Relaxed surfaces of Zr2Sc3In3 (P63/mcm)

Miller indices refer to the conventional cell with roughly a = 8.6 Å, c = 6.0 Å. A slab's termination, or an adsorbate's site, needn't be the most stable one. Unless it was free, the lattice is the bulk crystal's, which may come from another functional.

A (10-10) slab (12 In, 12 Sc and 8 Zr atoms), relaxed in r2SCAN with the first 12 atoms held:
32
Lattice="6.023 0 0 0 8.5407 0 0 0 28.0356" pbc="T T F"
Sc 4.517 3.256 11.382
Sc 1.506 5.285 11.382
In 4.517 0.896 13.139
Sc 1.506 2.241 13.139
Sc 4.517 6.3 13.139
In 1.506 7.645 13.139
Sc 4.517 3.256 14.896
Sc 1.506 5.285 14.896
Zr 0 0 15.605
Zr 3.012 0 15.605
In 1.506 2.583 16.062
In 4.517 5.958 16.062
Sc 1.506 1.203 7.788
Sc 4.517 7.338 7.788
Zr 0 4.27 8.349
Zr 3.012 4.27 8.349
In 4.517 1.663 8.365
In 1.506 6.878 8.365
In 1.506 2.615 10.334
In 4.517 5.926 10.334
Zr 0 0 10.555
Zr 3.012 0 10.555
In 4.517 1.657 17.667
In 1.506 6.884 17.667
Zr 0 4.27 18.168
Zr 3.012 4.27 18.168
Sc 1.506 1.097 18.643
Sc 4.517 7.443 18.643
Sc 4.517 2.344 20.45
Sc 1.506 6.196 20.45
In 1.506 3.147 20.654
In 4.517 5.394 20.654

A (11-22) slab (30 In, 30 Sc and 20 Zr atoms), relaxed in r2SCAN:
80
Lattice="10.4509 0 0 0 14.7929 0 0 0 26.273" pbc="T T F"
In 7.379 0 7.672
Sc 1.947 1.826 8.005
Sc 1.947 12.967 8.005
In 6.484 4.42 8.113
In 6.484 10.373 8.113
Zr 8.73 2.573 8.16
Zr 8.73 12.22 8.16
In 0.551 4.485 8.326
In 0.551 10.308 8.326
Zr 3.492 4.773 8.362
Zr 3.492 10.02 8.362
Sc 0.711 7.396 8.573
Sc 6.361 7.396 8.605
In 10.215 0 8.876
Sc 5.245 1.731 8.978
Sc 5.245 13.062 8.978
In 3.488 7.396 9.703
Sc 8.803 5.539 10.122
Sc 8.803 9.254 10.122
Zr 10.433 2.527 10.625
In 3.05 2.914 10.564
In 3.05 11.879 10.564
Zr 10.433 12.266 10.625
Sc 2.695 0 10.701
Zr 5.163 5.098 10.742
Zr 5.163 9.695 10.742
Sc 7.651 0 10.751
In 7.402 2.94 10.842
In 7.402 11.853 10.842
Sc 1.717 5.619 11.268
Sc 1.717 9.174 11.268
In 6.989 7.396 11.521
In 10.421 0 12.267
Sc 5.273 1.78 12.546
Sc 5.273 13.013 12.546
In 10.006 4.458 12.899
In 10.006 10.335 12.899
Zr 1.717 2.264 13.137
Zr 6.942 4.855 13.137
Sc 4.203 7.396 13.146
Sc 9.682 7.396 13.128
Zr 6.942 9.938 13.137
Zr 1.717 12.529 13.137
In 3.879 4.458 13.374
In 3.879 10.335 13.374
Sc 8.612 1.78 13.727
Sc 8.612 13.013 13.727
In 3.464 0 14.006
In 6.896 7.396 14.752
Sc 1.717 5.619 15.005
Sc 1.717 9.174 15.005
In 6.482 2.94 15.431
In 6.482 11.853 15.431
Sc 6.234 0 15.522
Zr 8.722 5.098 15.531
Zr 8.722 9.695 15.531
Sc 0.739 0 15.572
Zr 3.452 2.527 15.648
Zr 3.452 12.266 15.648
In 0.384 2.914 15.709
In 0.384 11.879 15.709
Sc 5.081 5.539 16.151
Sc 5.081 9.254 16.151
In 10.397 7.396 16.57
Sc 8.64 1.731 17.295
Sc 8.64 13.062 17.295
In 3.67 0 17.397
Sc 2.723 7.396 17.7
Sc 7.524 7.396 17.668
In 2.883 4.485 17.947
Zr 10.393 4.773 17.911
Zr 10.393 10.02 17.911
In 2.883 10.308 17.947
Zr 5.155 2.573 18.113
Zr 5.155 12.22 18.113
In 7.401 4.42 18.16
In 7.401 10.373 18.16
Sc 1.487 1.826 18.268
Sc 1.487 12.967 18.268
In 6.506 0 18.601

A (21-31) slab (30 In, 30 Sc and 20 Zr atoms), relaxed in r2SCAN:
80
Lattice="10.4509 0 0 3.4526 14.3573 0 0 0 26.9428" pbc="T T F"
In 8.716 13.208 7.568
Zr 7.189 3.357 7.868
Sc 10.557 2.823 8.036
Zr 5.258 8.745 8.198
In 11.766 5.616 8.262
In 8.284 8.661 8.284
In 5.653 5.835 8.415
In 2.272 8.861 8.427
Sc 8.037 0.255 8.457
Sc 10.411 10.876 8.532
Sc 2.599 0.105 8.557
Zr 8.648 5.62 8.743
Sc 3.501 3.692 8.817
Zr 6.887 11.214 8.984
Sc 3.61 11.756 8.971
In 5.293 1.409 9.149
Zr 10.466 7.526 10.109
In 8.738 2.923 10.248
Sc 3.555 6.723 10.368
Zr 8.706 12.964 10.638
In 11.818 12.763 10.684
Sc 10.54 0.721 10.826
In 4.724 9.729 10.858
Sc 6.024 4.279 10.96
Sc 11.48 4.291 10.975
Sc 6.862 7.727 10.987
In 9.001 10.027 11.024
In 5.668 13.023 11.016
Zr 12.067 9.823 11.238
Sc 3.459 1.737 11.519
Zr 6.968 0.92 11.64
In 8.773 5.638 11.791
In 12.141 7.095 12.644
Zr 3.454 11.727 12.702
Sc 6.946 10.92 12.915
Zr 8.741 2.865 13.208
In 1.298 2.58 13.374
Sc 3.518 4.903 13.429
In 8.204 13.993 13.387
Sc 4.458 8.428 13.493
Sc 9.427 8.447 13.45
Sc 10.367 11.972 13.513
In 5.681 2.882 13.556
In 12.587 14.295 13.569
Zr 5.144 14.01 13.735
Sc 6.938 5.955 14.028
Zr 10.431 5.148 14.24
In 12.195 9.78 14.299
In 5.111 11.237 15.152
Zr 3.464 1.598 15.303
Sc 6.973 0.78 15.424
Zr 1.818 7.052 15.705
In 8.216 3.852 15.927
In 4.884 6.848 15.919
Sc 7.023 9.148 15.956
Sc 7.861 12.596 15.983
Sc 12.856 12.584 15.968
Sc 10.344 1.797 16.117
In 9.161 7.146 16.085
Zr 5.179 3.911 16.304
In 2.067 4.112 16.259
Sc 10.329 10.152 16.574
In 5.147 13.952 16.695
Zr 3.419 9.349 16.834
In 5.14 1.109 17.794
Sc 10.275 5.118 17.972
Zr 6.998 5.661 17.959
Sc 10.384 13.183 18.125
Zr 5.237 11.255 18.2
Sc 7.833 2.412 18.386
Sc 3.474 5.999 18.411
Sc 2.395 2.263 18.486
In 11.612 8.014 18.516
In 8.232 11.04 18.528
Zr 8.627 8.13 18.745
In 5.601 8.214 18.659
In 12.57 11.259 18.681
Sc 13.778 14.052 18.907
Zr 6.696 13.518 19.074
In 5.169 3.666 19.375

A (10-12) slab (24 In, 24 Sc and 16 Zr atoms), relaxed in r2SCAN:
64
Lattice="8.5407 0 0 0 15.9721 0 0 0 25.5718" pbc="T T F"
In 6.81 4.547 7.699
In 6.001 12.533 7.699
Zr 0.109 6.776 8.214
Zr 4.161 14.762 8.214
Sc 0.911 3.39 8.303
Sc 3.359 11.376 8.303
In 3.247 1.629 8.364
In 1.023 9.615 8.364
Sc 6.3 1.782 8.831
Sc 6.511 9.768 8.831
Zr 4.191 4.332 9.108
Zr 0.079 12.318 9.108
In 5.955 6.887 9.521
In 6.856 14.873 9.521
Sc 1.054 0.052 9.554
Sc 3.216 8.038 9.554
In 1.711 5.532 10.281
In 2.559 13.518 10.281
Zr 4.304 0.037 10.836
Sc 7.539 4.464 10.805
Zr 8.507 8.023 10.836
Sc 5.272 12.45 10.805
Sc 2.062 2.839 11.419
Sc 2.208 10.825 11.419
In 5.168 2.86 11.479
In 7.643 10.846 11.479
Zr 4.319 5.711 11.818
Zr 8.493 13.697 11.818
Sc 7.486 1.165 12.045
Sc 5.325 9.152 12.045
In 1.661 0.141 12.53
In 2.609 8.127 12.53
In 6.879 6.673 13.042
In 5.932 14.659 13.042
Sc 1.055 5.648 13.527
Sc 3.215 13.634 13.527
Zr 4.222 1.103 13.754
Zr 0.048 9.089 13.754
In 3.373 3.954 14.092
In 0.898 11.94 14.092
Sc 6.478 3.975 14.153
Sc 6.333 11.961 14.153
Zr 4.236 6.777 14.736
Zr 0.034 14.763 14.736
Sc 1.002 2.35 14.766
Sc 3.268 10.336 14.766
In 6.83 1.282 15.29
In 5.981 9.268 15.29
Sc 7.487 6.762 16.018
Sc 5.324 14.748 16.018
In 1.685 7.913 16.051
In 2.585 15.899 16.051
Zr 4.349 2.482 16.463
Zr 8.462 10.468 16.463
Sc 2.241 5.032 16.741
Sc 2.029 13.018 16.741
In 5.294 5.185 17.208
In 7.517 13.171 17.208
Sc 7.63 3.423 17.268
Sc 5.181 11.41 17.268
Zr 8.432 0.038 17.358
Zr 4.38 8.024 17.358
In 1.73 2.267 17.873
In 2.54 10.253 17.873

A (21-30) slab (24 In, 24 Sc and 16 Zr atoms), relaxed in r2SCAN:
64
Lattice="6.023 0 0 0 22.5966 0 0 0 25.1459" pbc="T T F"
In 4.517 0.581 7.485
In 4.517 18.731 7.577
Sc 4.517 10.373 7.767
In 1.506 11.192 7.932
Zr 3.134 3.211 8.083
Zr 5.9 3.211 8.083
Sc 4.517 15.903 8.079
Sc 4.517 6.235 8.459
In 4.517 13.109 8.614
Sc 1.506 17.698 8.595
In 1.506 5.627 8.84
Zr 3.088 20.892 9.045
Zr 5.947 20.892 9.045
In 1.506 0.892 9.107
Sc 1.506 8.564 9.095
Sc 1.506 14.246 9.191
In 4.517 8.703 10.063
Sc 4.517 1.18 10.519
In 4.517 4.062 10.521
Sc 4.517 18.114 10.492
Zr 0.01 11.331 10.615
Zr 3.002 11.331 10.615
Sc 1.506 3.181 11.075
Sc 4.517 14.651 11.143
In 1.506 19.288 11.058
Zr 0 6.448 11.448
Zr 3.011 6.448 11.448
In 4.517 21.037 11.645
Sc 1.506 22.287 11.83
Sc 1.506 16.519 11.907
In 1.506 9.046 12.02
In 1.506 13.593 12.036
In 4.517 12.232 13.11
In 4.517 16.778 13.126
Sc 4.517 9.306 13.239
Sc 4.517 3.537 13.316
In 1.506 4.788 13.501
Zr 0 19.376 13.698
Zr 3.012 19.376 13.698
Sc 1.506 11.174 14.003
Sc 4.517 0.047 14.071
In 4.517 6.537 14.088
Zr 3.021 14.494 14.531
Zr 6.013 14.494 14.531
Sc 1.506 2.048 14.627
In 1.506 21.762 14.625
Sc 1.506 7.711 14.654
In 1.506 17.122 15.083
In 4.517 2.336 16.039
Sc 4.517 11.578 15.955
Zr 0.076 4.933 16.101
Zr 2.935 4.933 16.101
Sc 4.517 17.261 16.05
In 4.517 20.198 16.306
In 1.506 12.716 16.532
Sc 4.517 8.126 16.551
Sc 1.506 19.59 16.687
Zr 0.123 0.017 17.063
Zr 2.889 0.017 17.063
Sc 1.506 9.922 17.067
In 4.517 14.633 17.214
Sc 1.506 15.452 17.379
In 1.506 7.094 17.569
In 1.506 2.647 17.661

A (21-32) slab (36 In, 36 Sc and 24 Zr atoms), relaxed in r2SCAN:
96
Lattice="10.4509 0 0 3.5085 17.7691 0 0 0 26.6103" pbc="T T F"
In 2.113 7.65 7.738
Zr 5.067 8.339 7.703
In 4.766 11.429 7.735
Zr 7.126 17.224 7.827
Sc 6.661 0.446 7.964
In 7.943 8 8.132
Sc 6.837 13.607 8.082
In 9.297 15.268 8.173
Sc 4.329 2.82 8.428
Sc 9.263 2.93 8.441
In 4.766 15.638 8.735
Zr 10.24 6.119 8.827
Sc 10.374 9.626 8.845
In 12.334 12.065 8.778
Zr 12.288 15.051 8.807
Sc 6.756 5.283 8.879
In 1.612 3.775 9.366
In 9.143 0.208 9.52
Zr 1.738 0.738 9.575
Zr 3.555 9.563 9.715
Sc 6.786 10.516 9.754
Sc 3.586 5.931 9.881
Sc 9.571 13.057 10.187
In 4.671 0.579 10.266
Sc 4.472 13.097 10.347
In 5.829 7.709 10.521
Sc 6.909 2.341 10.732
Sc 6.941 15.562 10.75
In 11.796 7.842 10.811
Zr 10.428 16.358 10.789
In 8.76 4.596 10.888
Zr 8.852 7.591 11.052
Zr 10.49 2.128 11.442
Zr 12.09 10.783 11.482
In 9.081 10.511 11.596
In 12.151 13.905 11.554
Sc 3.489 3.084 11.716
Sc 3.567 16.17 11.76
In 4.678 10.761 12.225
Sc 11.397 5.414 12.319
Sc 6 5.438 12.363
In 2.278 0.306 12.535
In 8.341 0.45 12.798
Sc 3.483 7.889 12.847
Sc 6.964 12.54 12.772
In 8.873 14.786 12.827
Zr 5.357 0.05 13.073
Zr 6.974 8.862 13.057
Zr 8.621 3.336 13.538
Zr 10.513 12.294 13.553
In 5.637 2.936 13.812
In 8.613 6.369 13.783
Sc 10.522 8.616 13.838
Sc 3.552 13.266 13.763
In 1.249 3.081 14.076
Sc 11.486 15.718 14.247
Sc 6.09 15.742 14.291
In 2.357 10.395 14.385
Sc 10.489 0.303 14.895
Sc 3.468 4.986 14.85
In 8.406 10.645 15.014
In 5.335 7.25 15.057
Zr 5.396 10.373 15.128
Zr 3.488 1.258 15.168
Zr 8.634 13.565 15.558
In 8.727 16.559 15.722
Zr 7.059 4.798 15.822
In 5.691 13.314 15.799
Sc 7.069 1.046 15.878
Sc 10.546 5.594 15.861
In 11.658 13.447 16.09
In 9.307 2.807 16.344
Sc 2.563 8.059 16.263
Sc 7.916 8.099 16.424
Sc 3.45 15.225 16.729
Sc 10.7 10.64 16.856
Zr 3.48 11.593 16.895
Zr 1.789 2.649 17.036
In 4.835 3.179 17.09
In 5.424 17.381 17.245
Sc 10.73 15.873 17.732
Zr 5.199 6.105 17.803
In 5.152 9.091 17.833
Sc 7.113 11.53 17.765
Zr 7.246 15.037 17.784
In 2.269 5.518 17.876
Sc 4.715 0.457 18.169
Sc 9.649 0.567 18.182
In 8.19 5.887 18.437
Sc 10.65 7.549 18.529
In 9.544 13.156 18.479
Sc 7.317 2.941 18.647
Zr 10.36 3.932 18.783
In 2.269 9.727 18.875
Zr 12.419 12.817 18.907
In 4.922 13.506 18.872

A (11-21) slab (18 In, 18 Sc and 12 Zr atoms), relaxed in r2SCAN with the first 16 atoms held:
48
Lattice="10.4509 0 0 -0.0186 10.4509 0 0 0 24.5367" pbc="T T F"
Zr 10.432 3.471 11.027
Sc 6.904 4.429 10.984
Sc 4.416 6.912 10.984
Zr 3.453 10.438 11.027
Sc 9.469 6.998 11.07
Sc 6.981 9.481 11.07
Sc 10.375 10.393 11.984
In 8.186 1.867 12.263
In 1.853 8.189 12.263
In 2.228 2.232 12.628
Zr 5.207 1.726 12.769
Zr 1.717 5.21 12.769
In 4.696 4.704 12.909
In 9.189 5.069 13.274
In 5.052 9.198 13.274
Sc 6.981 6.994 13.553
Zr 6.799 0.164 7.754
Sc 3.768 1.164 7.77
Sc 6.092 3.523 7.812
Sc 1.157 3.77 7.77
Sc 3.512 6.098 7.812
Zr 0.152 6.799 7.754
In 8.789 4.606 8.612
In 4.591 8.797 8.612
Sc 6.898 6.91 8.781
In 9.047 9.064 8.909
Zr 8.801 1.588 9.302
Zr 1.572 8.804 9.302
In 1.361 1.363 9.379
In 5.804 1.675 9.96
In 1.665 5.807 9.96
Sc 3.568 3.575 10.155
Sc 10.279 7.86 14.413
Sc 7.842 10.293 14.413
Sc 10.306 2.467 14.53
Zr 6.936 3.426 14.472
Zr 3.414 6.942 14.472
Sc 2.449 10.31 14.53
Sc 3.393 3.399 15.243
In 5.288 1.083 15.734
In 1.074 5.29 15.734
In 5.627 5.637 16.05
Zr 8.627 5.094 16.235
Zr 5.078 8.636 16.235
In 7.99 8.004 16.381
In 8.258 2.005 16.679
In 1.99 8.261 16.679
Sc 10.126 10.144 16.689

A (31-40) slab (30 In, 30 Sc and 20 Zr atoms), relaxed in r2SCAN with the first 31 atoms held:
80
Lattice="6.023 0 0 0 30.794 0 0 0 25.6302" pbc="T T F"
Sc 1.506 0.563 11.014
Sc 4.517 16.019 11.217
In 1.506 28.454 11.496
Sc 4.517 10.26 11.603
Sc 1.506 17.988 11.705
Zr 0 21.319 11.799
Zr 3.012 21.319 11.799
In 1.506 11.567 11.926
In 1.506 23.936 11.976
In 4.517 0.936 12.306
In 4.517 13.305 12.356
Zr 0 3.553 12.483
Zr 3.012 3.553 12.483
Sc 4.517 6.884 12.578
Sc 1.506 14.612 12.679
In 4.517 27.212 12.787
Sc 1.506 8.853 13.065
Sc 4.517 24.309 13.269
In 1.506 5.951 13.547
Sc 4.517 18.551 13.654
Sc 1.506 26.279 13.756
Zr 0 29.61 13.851
Zr 3.012 29.61 13.851
In 1.506 1.433 14.027
In 1.506 19.857 13.977
In 4.517 9.227 14.358
In 4.517 21.596 14.408
Zr 0 11.844 14.534
Zr 3.012 11.844 14.534
Sc 4.517 15.174 14.629
Sc 1.506 22.902 14.731
Sc 4.517 24.918 7.687
In 1.506 25.63 7.663
In 4.517 15.155 8.168
In 4.517 27.855 8.216
Zr 3.126 17.789 8.583
Zr 5.909 17.789 8.583
Sc 1.506 28.539 8.614
In 4.517 10.598 8.655
Sc 4.517 20.855 8.711
Sc 1.506 23.156 9.131
In 1.506 20.237 9.26
Sc 4.517 7.81 9.417
Sc 4.517 2.123 9.695
Sc 1.506 9.672 9.692
In 1.506 3.154 9.817
Zr 3.091 12.962 9.782
Zr 5.944 12.962 9.782
In 1.506 15.577 9.845
In 4.517 23.404 10.125
In 4.517 5.031 10.248
Zr 0.003 26.08 10.348
Zr 3.009 26.08 10.348
Sc 1.506 6.308 10.659
Sc 4.517 29.323 10.668
In 4.517 18.895 10.899
In 4.517 4.638 15.029
Sc 4.517 1.732 15.135
Sc 1.506 17.144 15.147
In 1.506 14.273 15.43
Sc 1.506 3.924 15.608
Sc 4.517 26.86 15.67
Zr 3.016 7.124 15.833
Zr 6.018 7.124 15.833
In 1.506 28.08 16.082
In 1.506 9.693 16.31
In 4.517 17.579 16.49
In 4.517 30.021 16.517
Sc 1.506 0.121 16.57
Zr 0.077 20.191 16.555
Zr 2.935 20.191 16.555
Sc 4.517 23.474 16.643
Sc 1.506 25.333 16.922
Sc 4.517 10.005 17.103
In 4.517 12.909 17.103
Sc 1.506 12.31 17.581
In 1.506 22.552 17.685
Zr 0.116 15.373 17.755
Zr 2.896 15.373 17.755
In 1.506 18.006 18.19
